Relaxed structures from a DFT study of a Si dangling bond (backed by one Ge, one O and one Si) near the interface of HfO2/SiO2 on Si0.75Ge0.25(001) strained to Si

They can include metastable forms and reference structures, such as a clean host or a free molecule. Learned potentials proposed many of the starting structures, and made any amorphous part.

A reaction's end (Ge22H6Hf33O131Si100), relaxed in r2SCAN:
292
Lattice="10.8885 0 0 0 10.8885 0 1.0626 -0.3853 38.1647" pbc="T T T"
O 2.827 2.784 0.078
O 8.294 8.154 0.123
Si 4.035 3.878 0.221
Si 9.463 9.286 0.197
Si 1.581 1.764 0.328
Si 1.985 7.073 0.294
Si 4.053 9.406 0.273
Si 7.191 6.996 0.398
Si 7.49 1.818 0.487
Si 9.129 3.588 0.481
Ge 2.813 0.073 1.538
Si 0.229 8.155 1.495
Si 8.503 0.068 1.633
Si 5.663 2.791 1.604
Si 3.058 5.523 1.636
Ge 5.572 8.198 1.622
Ge 8.289 5.407 1.728
Ge 0.052 2.772 1.76
Si 4.278 1.394 2.932
Ge 1.541 4.23 2.99
Si 9.791 6.81 2.956
Si 1.503 9.541 2.964
Ge 7.002 9.633 2.961
Si 6.899 4.112 3.128
Si 4.32 6.827 3.105
Si 9.751 1.313 3.171
Ge 2.915 2.756 4.349
Ge 8.384 8.18 4.339
Si 5.596 0.061 4.364
Si 8.328 2.734 4.42
Si 0.184 5.528 4.425
Si 2.894 8.22 4.362
Si 0.242 -0.025 4.464
Si 5.634 5.493 4.507
Si 6.956 1.39 5.744
Si 1.546 6.874 5.745
Si 1.57 1.389 5.795
Si 4.24 4.125 5.776
Si 9.716 4.12 5.77
Si 7.021 6.855 5.815
Si 9.722 9.54 5.766
Si 4.266 9.571 5.759
Ge 8.335 0.025 7.125
Ge 5.591 2.737 7.137
Si 11.079 2.757 7.147
Ge 2.885 5.503 7.149
Si 2.947 0.065 7.157
Si 8.39 5.498 7.159
Si 5.635 8.219 7.157
Ge 11.049 8.168 7.161
Si 9.714 1.395 8.509
Si 1.524 4.128 8.537
Ge 6.978 4.148 8.525
Si 4.288 6.845 8.531
Ge 1.55 9.588 8.53
Si 4.272 1.391 8.581
Si 9.698 6.825 8.59
Si 6.984 9.564 8.553
Si 5.666 0.049 9.934
Si 11.015 0.026 9.89
Ge 8.335 2.725 9.93
Si 2.927 2.816 9.893
Si 5.604 5.494 9.924
Si 11.073 5.471 9.933
Si 8.335 8.215 9.933
Ge 2.939 8.198 9.951
Si 1.531 1.411 11.118
Si 4.287 4.143 11.345
Si 9.685 4.13 11.265
Si 1.526 6.833 11.316
Si 6.944 6.863 11.266
Si 4.352 9.577 11.294
Si 9.671 9.584 11.337
Si 6.975 1.381 11.384
Ge 2.93 0.125 12.505
Ge 11.033 2.669 12.531
Ge 8.299 5.499 12.642
Si 2.94 5.551 12.684
Si 11.058 8.214 12.666
Si 8.315 0.024 12.783
Si 5.638 2.765 12.761
Ge 5.657 8.203 12.767
Ge 1.547 4.071 13.865
Si 1.615 9.612 13.875
Si 9.675 6.879 14.027
Si 4.266 1.35 14.07
Si 9.746 1.353 14.072
Si 6.98 4.15 14.141
Si 4.18 6.91 14.188
Ge 7.026 9.576 14.338
Si 10.901 5.272 15.144
Si 2.62 2.513 15.23
Si 0.52 0.194 15.3
Si 8.707 3.029 15.315
Si 5.803 5.778 15.436
Si 3.227 8.782 15.354
Si 5.029 10.432 15.391
Si 8.219 7.87 15.618
O 1.547 1.391 15.748
O 9.834 4.162 15.782
O 6.904 6.927 15.804
O 0.861 6.182 16.214
O 3.051 3.308 16.585
O 8.137 2.286 16.654
O 11.161 10.262 16.707
H 5.26 -0.019 16.799
O 2.472 8.695 16.838
O 5.194 5.322 16.881
H 1.355 5.739 16.91
H 8.194 5.166 17.128
O 8.883 7.988 17.126
H 7.676 5.473 17.551
Si 1.252 9.383 17.68
Si 2.591 3.367 18.133
Si 7.856 2.683 18.195
O 6.394 3.397 18.226
O 1.074 3.997 18.221
Si 5.314 4.595 18.31
O 10.095 5.909 18.313
Si 9.79 7.493 18.389
O 11.195 8.289 18.403
O 9.228 3.445 18.681
O 2.671 1.901 18.768
O 3.799 4.235 18.802
O 1.939 10.277 18.842
Si 10.511 4.451 18.875
O 7.573 1.381 19.082
O 5.957 5.551 19.454
Si 2.049 0.752 19.703
O 8.987 7.763 19.807
O 11.435 1.274 20.069
O 6.678 10.027 20.152
Si 7.554 0.495 20.421
O 10.777 4.606 20.447
O 9.136 0.19 20.688
O 2.916 0.554 21.045
Si 6.391 5.152 20.971
O 7.833 4.486 21.238
Si 10.399 0.997 21.254
Si 9.187 7.969 21.405
Hf 5.999 8.759 21.478
O 5.279 4.125 21.596
O 6.388 6.622 21.678
O 7.053 1.202 21.78
O 3.25 5.726 21.834
O 10.357 8.92 21.795
Hf 9.707 4.419 22.028
O 10.025 2.371 22.109
O 4.148 8.196 22.05
O 9.309 6.541 22.23
O 7.849 8.539 22.243
O 2.842 3.113 22.336
O 1.549 7.665 22.324
Si 3.885 4.332 22.359
O 11.095 0.254 22.517
Si 3.013 7.153 22.542
O 5.401 10.241 22.735
Hf 3.132 1.006 22.958
O 11.289 4.792 23.328
Hf 0.7 9.201 23.308
Hf 7.582 6.609 23.506
O 2.596 9.92 23.461
Hf 6.574 0.828 23.679
O 4.894 1.925 23.738
O 1.592 1.793 23.926
O 3.841 4.565 24.018
O 6.469 4.977 23.985
Hf 10.437 1.508 24.145
O 8.858 4.835 24.126
O 8.405 1.947 24.174
O 3.348 7.174 24.216
O 5.88 7.585 24.209
Hf 4.444 9.166 24.292
Hf 1.844 3.805 24.35
O 11.465 7.794 24.84
Hf 10.431 6.002 24.915
O 10.633 10.563 24.906
O 8.735 7.423 24.957
O 6.218 10.128 25.049
O 3.71 0.314 25.225
Hf 7.497 3.574 25.182
Hf 5.038 5.893 25.151
O 10.992 3.051 25.433
O 1.38 5.451 25.649
O 6.571 1.647 25.701
Hf 4.535 2.171 25.88
O 2.714 2.988 26.076
O 5.585 3.984 26.099
Hf 2.16 7.29 26.183
O 3.715 8.749 26.195
O 6.699 6.246 26.488
O 3.763 5.997 26.678
O 8.597 9.741 26.686
O 9.783 5.965 26.784
Hf 6.815 -0.268 26.914
O 1.447 0.749 27.014
Hf 8.294 7.561 26.951
O 1.28 9.094 27.037
Hf 10.516 10.388 26.961
O 7.992 3.731 27.072
Hf 3.015 10.45 27.069
O 9.915 1.422 27.193
Hf 0.935 2.689 27.33
O 4.685 0.87 27.516
O 6.484 8.796 27.717
Hf 6.506 4.892 28.059
O 1.949 6.881 28.242
O 9.972 7.924 28.182
O 7.258 1.109 28.35
O 10.383 3.886 28.369
Hf 8.871 2.466 28.54
O 2.233 3.769 28.49
O 4.898 3.651 28.623
Hf 3.38 5.444 28.663
O 8.017 6.151 28.715
Hf 9.949 5.827 28.92
O 5.223 6.367 29.015
O 2.766 9.699 29.032
O 10.613 10.309 29.042
Hf 0.832 8.486 29.144
Hf 5.59 1.856 29.365
O 0.916 1.842 29.509
Hf 5.757 8.309 29.55
O 7.293 3.443 29.564
O 5.404 10.467 29.825
O 3.72 1.487 30.057
O 11.063 6.913 30.278
O 9.27 1.857 30.437
Hf 2.346 2.945 30.367
O 2.898 5.089 30.548
O 7.376 8.19 30.524
Hf 3.6 10.343 30.684
Hf 10.891 0.466 30.751
O 9.527 4.647 30.894
O 4.394 8.45 31.049
O 0.911 9.339 31.051
O 5.84 2.485 31.398
Hf 7.918 3.222 31.555
O 1.938 0.838 31.762
O 1.041 3.667 31.815
Si 10.563 4.484 32.115
Si 7.7 8.384 32.095
O 3.487 3.356 32.236
O 7.059 4.909 32.223
Hf 11.153 7.847 32.304
O 9.869 0.072 32.441
O 2.38 7.191 32.42
O 9.16 7.819 32.361
O 7.451 9.93 32.472
Hf 2.5 5.163 32.622
Si 4.821 2.58 32.673
O 7.792 1.684 32.788
O 11.22 5.792 32.785
O 6.485 7.569 32.905
O 3.2 9.817 32.861
O 4.253 1.095 33.044
Si 8.395 0.225 33.083
O 4.709 5.922 33.096
Hf 4.041 7.93 33.118
Si 2.738 0.456 33.151
O 9.734 3.569 33.209
Si 6.359 5.917 33.239
O 5.43 3.305 34.002
O 11.184 8.71 34.088
O 1.911 0.765 34.465
O 2.422 5.173 34.584
O 8.245 0.046 34.706
O 7.17 5.82 34.652
Si 9.958 3.42 34.872
O 3.401 7.587 34.974
O 11.487 2.871 35.203
O 8.765 2.492 35.411
O 9.621 4.9 35.412
O 9.243 7.457 35.39
O 3.469 2.533 35.476
Si 5.096 2.787 35.529
Si 10.741 8.127 35.519
Si 1.937 1.952 35.581
Si 8.473 6.048 35.609
Si 2.421 6.429 35.601
Si 7.784 1.224 35.712
O 6.172 1.551 35.666
O 11.802 6.962 35.88
O 5.43 3.787 36.776
O 10.799 9.207 36.763
O 1.839 1.268 37.045
O 2.828 5.859 37.072
O 7.857 5.979 37.11
O 8.106 0.764 37.217
H 5.766 9.594 37.23
H 10.692 3.639 37.328
O 3.999 7.924 37.964

A reaction's end (Ge22H6Hf33O131Si100), relaxed in HSE06:
292
Lattice="10.8885 0 0 0 10.8885 0 1.0626 -0.3853 38.1647" pbc="T T T"
O 2.844 2.758 0.112
Si 4.048 3.852 0.236
O 8.314 8.133 0.158
Si 9.479 9.264 0.211
Si 1.598 1.739 0.343
Si 2.001 7.062 0.298
Si 4.069 9.391 0.29
Si 7.206 6.98 0.412
Si 7.498 1.796 0.504
Si 9.134 3.561 0.506
Si 0.247 8.134 1.508
Si 8.517 0.045 1.642
Ge 2.829 0.053 1.559
Si 5.676 2.77 1.624
Si 3.071 5.505 1.639
Ge 5.585 8.178 1.639
Ge 8.301 5.385 1.746
Ge 0.064 2.747 1.774
Si 4.296 1.372 2.949
Ge 1.556 4.212 2.996
Si 9.811 6.786 2.966
Si 1.517 9.517 2.979
Ge 7.018 9.613 2.973
Si 6.912 4.088 3.145
Si 4.333 6.8 3.116
Si 9.764 1.286 3.182
Ge 8.402 8.156 4.347
Si 5.613 0.039 4.378
Ge 2.929 2.736 4.357
Si 8.345 2.71 4.428
Si 0.201 5.504 4.436
Si 2.911 8.196 4.371
Si 5.648 5.471 4.52
Si 0.258 10.839 4.475
Si 1.587 1.367 5.803
Si 6.975 1.366 5.752
Si 4.255 4.104 5.784
Si 9.733 4.093 5.777
Si 7.041 6.83 5.824
Si 1.565 6.851 5.752
Si 4.284 9.546 5.767
Si 9.739 9.516 5.774
Ge 8.355 0.002 7.133
Ge 5.609 2.716 7.14
Si 2.966 0.043 7.16
Si 0.208 2.732 7.155
Ge 2.903 5.481 7.158
Si 8.41 5.471 7.165
Ge 11.067 8.145 7.166
Si 5.656 8.194 7.162
Si 9.736 1.37 8.519
Si 1.539 4.104 8.543
Ge 6.997 4.12 8.532
Si 4.316 6.819 8.538
Ge 1.569 9.568 8.534
Si 4.291 1.369 8.581
Si 9.722 6.796 8.594
Si 7.006 9.535 8.557
Si 5.689 0.029 9.925
Si 11.035 0.002 9.9
Ge 8.356 2.699 9.94
Si 2.946 2.794 9.891
Si 11.093 5.446 9.942
Si 5.63 5.468 9.934
Ge 2.961 8.176 9.947
Si 8.358 8.182 9.933
Si 1.551 1.396 11.117
Si 4.307 4.114 11.345
Si 9.699 4.113 11.276
Si 1.558 6.807 11.316
Si 6.981 6.827 11.274
Si 9.693 9.543 11.338
Si 4.373 9.562 11.278
Si 6.997 1.345 11.388
Ge 2.957 0.108 12.493
Ge 11.054 2.656 12.531
Si 2.978 5.537 12.686
Ge 8.327 5.474 12.682
Ge 5.681 8.188 12.735
Si 11.09 8.18 12.666
Si 8.336 -0.025 12.78
Si 5.657 2.734 12.752
Ge 1.564 4.074 13.863
Si 1.64 9.595 13.856
Si 9.765 1.314 14.048
Si 4.284 1.332 14.062
Si 9.739 6.846 14.063
Si 6.98 4.101 14.155
Si 4.233 6.91 14.173
Ge 7.038 9.518 14.329
Si 2.636 2.502 15.214
Si 10.913 5.207 15.209
Si 0.544 0.176 15.278
Si 8.708 2.96 15.305
Si 3.252 8.771 15.329
Si 5.838 5.764 15.438
Si 5.052 10.41 15.369
Si 8.255 7.831 15.613
O 1.562 1.378 15.709
O 9.808 4.098 15.76
O 7.048 6.768 15.884
H 0.784 5.809 16.323
O 8.19 2.187 16.65
O 3.054 3.297 16.565
O 11.197 10.252 16.686
H 5.29 -0.063 16.784
O 2.484 8.666 16.807
O 5.119 5.428 16.871
O 8.894 8.073 17.112
Si 1.284 9.377 17.663
O 6.498 3.561 17.999
Si 7.889 2.735 18.142
Si 2.586 3.368 18.109
O 1.083 3.996 18.236
Si 5.313 4.613 18.242
O 10.062 5.931 18.158
Si 9.797 7.515 18.352
O 11.224 8.268 18.355
O 9.245 3.503 18.606
O 2.669 1.896 18.73
H 5.613 8.569 18.687
O 3.838 4.188 18.768
Si 10.518 4.511 18.809
O 1.962 10.273 18.822
O 7.48 1.569 19.145
H 5.478 7.09 19.293
O 5.925 5.544 19.441
O 5.278 8.054 19.428
Si 2.062 0.755 19.684
O 9.01 7.763 19.771
O 0.565 1.274 20.053
O 6.667 10.183 20.153
Si 7.541 0.62 20.44
O 10.711 4.73 20.382
O 9.127 0.295 20.615
O 2.925 0.571 21.024
Si 6.365 5.153 20.987
Si 10.398 1.045 21.228
O 7.808 4.501 21.217
Si 9.152 7.99 21.377
Hf 5.929 8.804 21.363
O 5.247 4.13 21.579
O 6.329 6.624 21.669
O 7.086 1.287 21.825
O 3.258 5.77 21.837
O 10.311 8.937 21.799
Hf 9.699 4.469 21.997
O 10.046 2.425 22.074
O 7.781 8.546 22.144
O 9.266 6.569 22.207
O 4.156 8.239 22.187
O 2.824 3.147 22.327
O 1.55 7.707 22.315
Si 3.865 4.36 22.36
O 11.037 0.275 22.498
Si 2.999 7.177 22.576
O 5.327 10.325 22.708
Hf 3.142 1.013 22.946
O 11.268 4.815 23.311
Hf 0.674 9.23 23.301
Hf 7.54 6.642 23.488
O 2.556 9.963 23.468
Hf 6.541 0.851 23.678
O 4.87 1.967 23.747
O 1.583 1.809 23.892
O 3.824 4.589 24.012
O 6.456 5 23.984
Hf 10.428 1.535 24.121
O 8.839 4.861 24.095
O 8.403 1.981 24.182
O 3.313 7.172 24.243
Hf 1.827 3.818 24.338
O 5.864 7.585 24.251
Hf 4.444 9.181 24.262
O 11.443 7.815 24.827
Hf 10.408 6.023 24.898
O 8.71 7.43 24.942
O 10.624 10.597 24.896
O 6.229 10.133 25.021
O 3.718 0.33 25.224
Hf 7.49 3.598 25.175
Hf 5.025 5.898 25.165
O 10.991 3.061 25.421
O 1.354 5.471 25.63
O 6.555 1.66 25.686
Hf 4.521 2.186 25.875
O 2.697 3.004 26.06
O 5.576 3.996 26.097
Hf 2.144 7.304 26.173
O 3.691 8.768 26.173
O 6.689 6.247 26.501
O 3.742 6.01 26.684
O 8.598 9.75 26.684
O 9.76 5.979 26.77
Hf 6.814 -0.258 26.892
Hf 8.285 7.565 26.944
O 1.447 0.76 27.012
O 1.267 9.106 27.036
Hf 10.517 10.413 26.95
O 7.973 3.734 27.073
Hf 3.012 10.456 27.061
O 9.923 1.442 27.201
Hf 0.928 2.699 27.322
O 4.68 0.881 27.511
O 6.485 8.814 27.716
Hf 6.5 4.899 28.065
O 1.934 6.888 28.237
O 9.964 7.914 28.183
O 7.25 1.116 28.334
O 10.373 3.896 28.364
Hf 8.86 2.476 28.537
O 2.228 3.772 28.488
O 4.898 3.658 28.632
Hf 3.367 5.455 28.66
O 8.012 6.155 28.718
Hf 9.943 5.84 28.909
O 5.208 6.381 29.014
O 2.765 9.702 29.027
O 10.61 10.311 29.031
Hf 0.822 8.493 29.135
Hf 5.586 1.854 29.36
O 0.914 1.85 29.523
Hf 5.759 8.323 29.548
O 7.288 3.44 29.571
O 5.393 10.471 29.818
O 3.72 1.49 30.063
O 11.052 6.92 30.275
O 9.256 1.848 30.428
Hf 2.349 2.952 30.366
O 2.887 5.086 30.545
O 7.371 8.21 30.532
Hf 10.883 0.467 30.741
Hf 3.593 10.348 30.68
O 9.534 4.625 30.921
O 0.901 9.339 31.043
O 4.403 8.464 31.055
O 5.848 2.471 31.407
Hf 7.92 3.217 31.557
O 1.939 0.826 31.766
O 1.058 3.665 31.829
Si 10.577 4.473 32.133
Si 7.709 8.393 32.098
O 3.504 3.366 32.228
O 7.069 4.9 32.248
Hf 11.156 7.844 32.297
O 9.876 0.076 32.439
O 2.393 7.192 32.422
O 9.167 7.83 32.356
O 7.462 9.934 32.49
Hf 2.51 5.166 32.62
Si 4.824 2.577 32.675
O 7.813 1.688 32.8
O 11.235 5.791 32.777
O 6.505 7.57 32.91
O 3.209 9.82 32.863
O 4.245 1.1 33.048
Si 8.409 0.228 33.09
O 4.73 5.934 33.107
Hf 4.053 7.934 33.117
Si 2.739 0.454 33.153
O 9.773 3.563 33.244
Si 6.378 5.922 33.25
O 5.425 3.289 34.014
O 11.185 8.692 34.095
O 1.918 0.764 34.47
O 2.439 5.183 34.583
O 8.265 0.046 34.714
O 7.188 5.828 34.664
Si 9.983 3.41 34.9
O 3.42 7.593 34.978
O 11.508 2.862 35.246
O 8.797 2.477 35.435
O 9.627 4.884 35.443
O 9.265 7.44 35.413
O 3.485 2.509 35.502
Si 5.109 2.766 35.539
Si 10.759 8.114 35.527
Si 1.954 1.933 35.6
Si 8.486 6.039 35.625
Si 2.445 6.433 35.6
Si 7.806 1.218 35.722
O 6.196 1.544 35.67
O 11.83 6.964 35.891
O 5.441 3.754 36.796
O 10.811 9.184 36.781
O 1.866 1.237 37.059
O 2.851 5.862 37.072
O 7.867 5.975 37.124
O 8.112 0.759 37.231
H 5.784 9.581 37.251
H 10.69 3.611 37.353
O 4.011 7.917 37.987

A reaction's end (Ge22H6Hf33O131Si100), relaxed in HSE06:
292
Lattice="10.8885 0 0 0 10.8885 0 1.0626 -0.3853 38.1647" pbc="T T T"
O 2.844 2.766 0.099
O 8.315 8.14 0.148
Si 4.048 3.861 0.234
Si 9.479 9.273 0.211
Si 1.6 1.747 0.34
Si 2.002 7.069 0.299
Si 4.069 9.397 0.284
Si 7.207 6.989 0.411
Si 7.499 1.805 0.505
Si 9.135 3.568 0.501
Si 0.247 8.145 1.505
Ge 2.831 0.061 1.552
Si 8.517 0.054 1.64
Si 5.676 2.78 1.62
Si 3.073 5.513 1.638
Ge 5.587 8.187 1.633
Ge 8.303 5.394 1.741
Ge 0.066 2.757 1.769
Si 4.296 1.381 2.943
Ge 1.558 4.22 2.992
Si 9.812 6.796 2.96
Si 1.519 9.528 2.974
Ge 7.02 9.62 2.97
Si 6.914 4.098 3.139
Si 4.337 6.809 3.111
Si 9.767 1.295 3.177
Ge 8.404 8.165 4.343
Si 5.614 0.049 4.37
Ge 2.931 2.744 4.353
Si 8.347 2.72 4.42
Si 0.202 5.514 4.428
Si 2.914 8.206 4.362
Si 0.261 -0.039 4.47
Si 5.652 5.48 4.515
Si 6.976 1.376 5.743
Si 1.567 6.862 5.741
Si 1.589 1.376 5.799
Si 4.257 4.114 5.778
Si 9.735 4.104 5.767
Si 7.043 6.838 5.82
Si 9.742 9.525 5.767
Si 4.285 9.556 5.758
Ge 8.357 0.012 7.122
Si 0.209 2.746 7.145
Ge 5.613 2.725 7.132
Ge 2.903 5.494 7.147
Si 2.969 0.05 7.154
Si 8.416 5.48 7.159
Si 5.655 8.205 7.152
Ge 11.073 8.153 7.157
Si 9.736 1.384 8.505
Si 1.54 4.119 8.533
Ge 7.002 4.129 8.524
Si 4.313 6.833 8.528
Si 7.007 9.545 8.543
Ge 1.575 9.572 8.528
Si 4.294 1.378 8.572
Si 9.731 6.804 8.586
Si 5.692 0.036 9.916
Si 11.038 0.015 9.877
Ge 8.357 2.706 9.933
Si 2.948 2.807 9.873
Si 5.628 5.481 9.914
Si 11.102 5.458 9.943
Si 8.363 8.192 9.912
Ge 2.965 8.184 9.952
Si 1.554 1.405 11.093
Si 6.982 6.84 11.246
Si 4.309 4.127 11.324
Si 9.703 4.118 11.265
Si 1.565 6.815 11.329
Si 4.383 9.574 11.278
Si 9.69 9.566 11.31
Si 6.997 1.349 11.383
Ge 2.966 0.137 12.478
Ge 11.056 2.65 12.514
Si 11.077 8.217 12.648
Si 5.649 2.745 12.732
Si 3.001 5.535 12.695
Ge 8.312 5.479 12.651
Ge 5.713 8.204 12.726
Si 8.34 -0.021 12.774
Si 1.66 9.628 13.838
Ge 1.559 4.061 13.85
Si 9.769 1.314 14.043
Si 9.703 6.865 14.021
Si 4.285 1.355 14.059
Si 6.973 4.106 14.127
Si 4.28 6.936 14.165
H 1.595 7.066 14.19
Ge 7.053 9.53 14.338
H 1.65 6.855 14.907
Si 10.859 5.199 15.148
Si 2.621 2.502 15.221
Si 0.546 0.172 15.278
Si 8.682 2.952 15.287
Si 3.295 8.818 15.32
Si 5.852 5.756 15.437
Si 5.08 10.454 15.377
Si 8.257 7.823 15.624
O 1.557 1.374 15.731
O 9.778 4.1 15.741
O 7.069 6.743 15.889
O 0.773 5.962 16.355
O 8.159 2.191 16.636
O 3.018 3.304 16.579
O 11.187 10.225 16.674
H 5.335 0.013 16.777
O 2.502 8.688 16.787
O 5.141 5.366 16.855
H 1.165 5.404 17.034
O 8.92 8.033 17.116
Si 1.278 9.349 17.647
Si 7.87 2.68 18.148
Si 2.595 3.364 18.133
O 6.491 3.522 18.077
O 1.087 4.035 18.255
Si 5.333 4.628 18.268
O 9.966 5.887 18.325
Si 9.795 7.494 18.378
O 11.235 8.232 18.36
O 9.249 3.411 18.639
O 2.636 1.895 18.756
O 3.844 4.188 18.779
O 1.941 10.257 18.816
Si 10.483 4.456 18.873
O 7.48 1.453 19.099
O 5.943 5.557 19.446
Si 2.032 0.731 19.681
O 9.014 7.812 19.796
O 11.418 1.239 20.055
O 6.645 10.059 20.139
Si 7.516 0.526 20.41
O 10.739 4.612 20.44
O 9.103 0.227 20.642
O 2.9 0.557 21.024
Si 6.369 5.171 20.963
Si 10.372 1.004 21.236
O 7.805 4.504 21.242
Si 9.175 7.984 21.398
Hf 5.979 8.778 21.459
O 5.257 4.154 21.595
O 6.364 6.641 21.666
O 7.038 1.207 21.786
O 3.225 5.748 21.839
O 10.33 8.93 21.828
Hf 9.678 4.43 22.026
O 4.138 8.212 22.047
O 10.009 2.38 22.087
O 9.284 6.551 22.212
O 7.826 8.545 22.217
O 2.836 3.135 22.333
O 1.542 7.696 22.325
Si 3.868 4.358 22.359
O 11.049 0.263 22.509
Si 3 7.178 22.543
O 5.4 10.243 22.74
Hf 3.115 1.023 22.934
O 11.258 4.794 23.329
Hf 0.691 9.223 23.316
Hf 7.561 6.626 23.494
O 2.59 9.947 23.453
Hf 6.562 0.836 23.68
O 4.871 1.919 23.735
O 1.574 1.81 23.894
O 3.825 4.587 24.014
O 6.456 4.996 23.991
Hf 10.425 1.527 24.127
O 8.838 4.853 24.117
O 8.391 1.969 24.171
O 3.336 7.198 24.214
O 5.865 7.594 24.215
Hf 1.829 3.818 24.346
Hf 4.433 9.183 24.295
O 11.452 7.811 24.841
Hf 10.414 6.018 24.907
O 8.718 7.425 24.95
O 10.631 10.594 24.907
O 6.21 10.144 25.054
O 3.7 0.316 25.24
Hf 7.48 3.592 25.185
Hf 5.027 5.902 25.156
O 10.991 3.05 25.429
O 1.364 5.468 25.632
O 6.556 1.664 25.687
Hf 4.52 2.172 25.87
O 2.7 2.995 26.061
O 5.569 3.993 26.097
Hf 2.148 7.301 26.183
O 3.698 8.761 26.195
O 6.687 6.253 26.494
O 3.745 6.011 26.678
O 8.598 9.752 26.687
O 9.772 5.98 26.779
Hf 6.815 -0.259 26.916
Hf 8.29 7.566 26.95
O 1.446 0.758 27.027
O 1.272 9.106 27.044
Hf 10.516 10.41 26.962
O 7.972 3.738 27.077
Hf 3.009 10.456 27.082
O 9.918 1.439 27.209
Hf 0.927 2.696 27.33
O 4.681 0.887 27.515
O 6.494 8.81 27.725
Hf 6.5 4.905 28.065
O 1.936 6.887 28.238
O 9.966 7.919 28.186
O 7.25 1.125 28.343
O 10.375 3.898 28.368
Hf 8.862 2.482 28.545
O 2.231 3.77 28.488
O 4.898 3.67 28.637
Hf 3.371 5.452 28.662
O 8.013 6.161 28.714
Hf 9.945 5.841 28.916
O 5.209 6.384 29.013
O 2.762 9.702 29.044
O 10.611 10.312 29.039
Hf 0.823 8.494 29.145
Hf 5.586 1.868 29.365
O 0.912 1.852 29.525
O 7.289 3.45 29.573
Hf 5.761 8.321 29.556
O 5.397 10.471 29.813
O 3.722 1.494 30.063
O 11.056 6.919 30.277
O 9.257 1.854 30.433
Hf 2.347 2.954 30.369
O 2.887 5.088 30.544
O 7.374 8.206 30.538
Hf 3.604 10.353 30.69
Hf 10.884 0.469 30.75
O 9.535 4.632 30.918
O 4.407 8.469 31.061
O 0.892 9.341 31.051
O 5.847 2.479 31.407
Hf 7.92 3.223 31.564
O 1.939 0.829 31.765
O 1.055 3.669 31.829
Si 10.576 4.477 32.132
Si 7.709 8.394 32.104
O 3.502 3.369 32.228
O 7.067 4.907 32.246
Hf 11.155 7.846 32.308
O 9.873 0.083 32.444
O 2.393 7.195 32.423
O 9.166 7.83 32.362
O 7.462 9.936 32.489
Hf 2.51 5.17 32.624
Si 4.823 2.581 32.676
O 7.806 1.689 32.798
O 11.235 5.793 32.779
O 6.502 7.574 32.916
O 3.208 9.823 32.864
O 4.246 1.101 33.04
Si 8.405 0.232 33.093
O 4.728 5.936 33.108
Hf 4.052 7.936 33.126
Si 2.738 0.457 33.154
O 9.765 3.567 33.238
Si 6.376 5.925 33.254
O 5.425 3.293 34.012
O 11.185 8.7 34.097
O 1.916 0.769 34.469
O 2.437 5.188 34.584
O 8.259 0.05 34.715
O 7.187 5.83 34.664
Si 9.979 3.414 34.897
O 3.417 7.595 34.98
O 11.505 2.867 35.236
O 8.792 2.481 35.428
O 9.626 4.89 35.436
O 9.263 7.445 35.408
O 3.483 2.516 35.493
Si 5.107 2.773 35.539
Si 10.756 8.121 35.531
Si 1.952 1.94 35.598
Si 8.486 6.044 35.626
Si 2.441 6.436 35.605
Si 7.801 1.223 35.724
O 6.191 1.548 35.668
O 11.825 6.967 35.887
O 5.44 3.765 36.791
O 10.812 9.193 36.779
O 1.865 1.245 37.056
O 2.846 5.866 37.074
O 7.868 5.98 37.123
O 8.111 0.766 37.23
H 5.781 9.585 37.242
H 10.687 3.614 37.345
O 4.012 7.921 37.979
